Relaxed crystal structures

Cs2Pb2Te3 (I213), relaxed in r2SCAN:
{"group": "I2_13", "cell": {"a": 11.718}, "sites": [["Cs", "8a", 0.0393, 0.0393, 0.0393], ["Pb", "8a", 0.247, 0.247, 0.247], ["Te", "12b", 0.3117, 0, 0.25]]}

Cs3SbTe4 (I-43m), relaxed in r2SCAN:
{"group": "I-43m", "cell": {"a": 9.237}, "sites": [["Cs", "6b", 0, 0.5, 0.5], ["Sb", "2a", 0, 0, 0], ["Te", "8c", 0.1719, 0.1719, 0.1719]]}

Cs3TaTe4 (I-43m), relaxed in r2SCAN:
{"group": "I-43m", "cell": {"a": 9.237}, "sites": [["Cs", "6b", 0, 0.5, 0.5], ["Ta", "2a", 0, 0, 0], ["Te", "8c", 0.1639, 0.1639, 0.1639]]}

Cs3TaTe4 (P-421c), relaxed in r2SCAN:
{"group": "P-42_1c", "cell": {"a": 9.142, "c": 9.492}, "sites": [["Cs", "2a", 0, 0, 0], ["Cs", "4d", 0, 0.5, 0.0893], ["Ta", "2b", 0, 0, 0.5], ["Te", "8e", 0.1362, 0.1912, 0.3422]]}

Cs3TaTe4 (R3c), relaxed in r2SCAN:
{"group": "R3c", "cell": {"a": 13.571, "c": 14.732}, "sites": [["Cs", "18b", 0.3451, 0.2256, 0.1667], ["Ta", "6a", 0, 0, 0.0129], ["Te", "6a", 0, 0, 0.8365], ["Te", "18b", 0.0731, 0.2084, 0.07]]}

Cs3SbTe4 (P-421c), relaxed in r2SCAN:
{"group": "P-42_1c", "cell": {"a": 9.21, "c": 9.401}, "sites": [["Cs", "2a", 0, 0, 0], ["Cs", "4d", 0, 0.5, 0.067], ["Sb", "2b", 0, 0, 0.5], ["Te", "8e", 0.1512, 0.1911, 0.3325]]}

Cs3NbTe4 (P-421c), relaxed in r2SCAN:
{"group": "P-42_1c", "cell": {"a": 9.144, "c": 9.487}, "sites": [["Cs", "2a", 0, 0, 0], ["Cs", "4d", 0, 0.5, 0.0886], ["Nb", "2b", 0, 0, 0.5], ["Te", "8e", 0.1369, 0.1915, 0.3418]]}
